Relaxed structures: P4/nmm ZrS(001) on Pm-3m Cu3Au(100)

1 cell of ZrS(001) on 1 of Cu3Au(100), with [010] along [010]; the film is strained by +3.7% and +3.7% in the plane and −4.3% along its normal. The learned potential PET-MAD placed the film on the substrate, for up to three pairs of terminations. DFT then relaxed up to 6 Å on each side of the interface, with the rest of the substrate held and the rest of the film rigid, and the same atoms of each slab alone.

The interface (4 Au, 12 Cu, 6 S and 6 Zr atoms), relaxed in r2SCAN+rVV10:
28
Lattice="3.726 0 0 0 3.726 0 0 0 43.2" pbc="T T F"
Au 3.724 3.723 7.255
Cu 1.863 1.86 7.393
Cu 0.003 1.861 9.114
Cu 1.863 3.723 9.114
Cu 1.862 1.862 10.963
Au 3.725 3.725 10.974
Cu 1.863 0 12.816
Cu 0 1.863 12.816
Au 0 0 14.679
Cu 1.863 1.863 14.679
Cu 1.862 0 16.524
Cu 3.725 1.865 16.524
Cu 1.862 1.865 18.311
Au 3.725 0.003 18.388
Cu 1.861 0.007 20.207
Cu 3.722 1.868 20.204
S 1.835 1.91 22.044
Zr 3.701 0.043 22.518
Zr 1.834 1.911 24.666
S 3.695 0.052 25.112
S 1.831 1.926 27.472
Zr 3.694 0.063 27.889
Zr 1.83 1.927 30.083
S 3.693 0.062 30.498
S 1.836 1.912 32.792
Zr 3.698 0.046 33.35
Zr 1.824 1.906 35.348
S 3.688 0.043 35.996

The slab of Pm-3m Cu3Au(100) alone (4 Au and 12 Cu atoms), relaxed in r2SCAN+rVV10:
16
Lattice="3.726 0 0 0 3.726 0 0 0 26.88" pbc="T T F"
Au 3.724 3.723 6.97
Cu 1.863 1.86 7.107
Cu 0.003 1.861 8.828
Cu 1.863 3.723 8.828
Cu 1.862 1.862 10.678
Au 3.725 3.725 10.688
Cu 1.863 0 12.53
Cu 0 1.863 12.53
Au 0 0 14.393
Cu 1.863 1.863 14.393
Cu 1.864 0.001 16.244
Cu 3.725 1.863 16.244
Au 0.001 0.002 18.101
Cu 1.864 1.865 18.123
Cu 1.866 0.004 19.91
Cu 0.003 1.866 19.91

The strained slab of P4/nmm ZrS(001) alone (6 S and 6 Zr atoms), relaxed in r2SCAN+rVV10:
12
Lattice="3.726 0 0 0 3.726 0 0 0 28" pbc="T T F"
S 1.854 2.07 7.061
Zr 0.027 0.278 7.671
Zr 1.708 1.632 9.721
S 3.595 3.539 10.206
S 1.827 1.936 12.488
Zr 3.69 0.074 12.904
Zr 1.826 1.937 15.099
S 3.689 0.072 15.514
S 1.832 1.922 17.808
Zr 3.694 0.057 18.366
Zr 1.82 1.917 20.363
S 3.684 0.053 21.012

The interface (4 Au, 12 Cu, 6 S and 6 Zr atoms), relaxed in r2SCAN+rVV10:
28
Lattice="3.726 0 0 0 3.726 0 0 0 43.2" pbc="T T F"
Cu 3.724 1.86 7.031
Cu 1.861 3.721 7.032
Au 3.725 0 8.837
Cu 1.861 1.862 8.829
Cu 3.717 1.862 10.697
Cu 1.861 3.724 10.697
Au 0 0 12.548
Cu 1.863 1.863 12.548
Cu 1.863 0 14.411
Cu 0 1.863 14.411
Au 0 0 16.268
Cu 1.865 1.863 16.33
Cu 1.872 0.001 18.147
Cu 0.026 1.864 18.148
Au 0.012 0.001 20.01
Cu 1.882 1.863 20.09
S 1.779 1.865 22.585
Zr 3.644 0.001 22.886
Zr 1.965 1.857 25.162
S 0.11 3.718 25.568
S 1.976 1.851 27.973
Zr 0.113 3.714 28.389
Zr 1.975 1.852 30.584
S 0.112 3.713 30.999
S 1.98 1.837 33.293
Zr 0.116 3.697 33.851
Zr 1.969 1.831 35.848
S 0.107 3.694 36.496

The slab of Pm-3m Cu3Au(100) alone (4 Au and 12 Cu atoms), relaxed in r2SCAN+rVV10:
16
Lattice="3.726 0 0 0 3.726 0 0 0 26.88" pbc="T T F"
Cu 3.724 1.86 6.969
Cu 1.861 3.721 6.97
Au 3.725 0 8.775
Cu 1.861 1.862 8.767
Cu 3.717 1.862 10.635
Cu 1.861 3.724 10.635
Au 0 0 12.487
Cu 1.863 1.863 12.487
Cu 1.863 0 14.349
Cu 0 1.863 14.349
Au 0.001 0.001 16.205
Cu 1.864 1.864 16.228
Cu 1.864 0.001 18.056
Cu 0.001 1.864 18.056
Cu 1.864 1.864 19.779
Au 0.001 0.001 19.914
